Ca2SiTe4 (Imma)

This crystal was modelled from Ca2SnSe4 (Cmmm; itself a constructed crystal) by replacing Sn by Si, then replacing Se by Te, then rearranging the Ca and Si atoms into a pattern of space group Imma.

GPAW relaxed the cell in PBEsol, with GPAW's PBE PAW data sets, plane waves to 500 eV, Gaussian smearing of 0.1 eV. That geometry also served for the hybrid HSE06 (VASP). A copy was also relaxed with the machine-learned potential MACE-MPA-0.

Computing times, on virtual CPUs of a shared AMD EPYC server
Method | k-points | One run
PBEsol (GPAW) | 5×5×5 | 4.6 min on 8 CPUs
r2SCAN (VASP) | 5×5×5 | not given
r2SCAN-L (VASP) | 5×5×5 | not given
HSE06 (VASP) | 6×6×6 | not given
MACE-MPA-0 | n/a | under 1 s on 1 CPU
One run is the wall time to compute the 14-atom cell from scratch, at fixed geometry with those k-points, plus any analysis of its bands, orbitals and charges, which differs between methods. HSE06 (VASP) takes its exact exchange from every second k-point along each axis.

The cell's proportions changed by 33% as it relaxed. A machine-learned potential finds that this structure, once disturbed, distorts and gains at least 169 meV per atom. HSE06 tends to make a metal's bands too wide and its moments too large, so a GGA is often nearer to measurement. The density of states is a broadened average over interpolated bands, and can be 20% or more from the value at the Fermi level itself.

Formation energy (eV/atom): PBEsol gives −0.626, MACE-MPA-0 gives −0.653
Volume per atom (Å³): PBEsol gives 29.42, MACE-MPA-0 gives 31.05
Bulk modulus (GPa): MACE-MPA-0 gives 33
Density of states within 0.4 eV of E_F (states/eV per atom): PBEsol gives 0.30, HSE06 gives 0.22

It has no band gap in PBEsol, and the states at the Fermi level are mainly Te p and Si p. It has none in HSE06 either.

At 0 K, MACE-MPA-0 finds it unstable, with imaginary vibration at the zone centre (down to 224i cm⁻¹). In PBEsol another ordering, of space group Cmmm, lies 155 meV/atom lower.

Orthorhombic, Imma (No. 74), with a = 6.633 Å, b = 12.073 Å, c = 10.287 Å
Ca 4b (0, 0, 1/2), 4c (1/4, 1/4, 1/4)
Si 4a (0, 0, 0)
Te 4e (0, 1/4, 0.5066), 4e (0, 3/4, 0.0082), 8g (1/4, 0.0111, 3/4)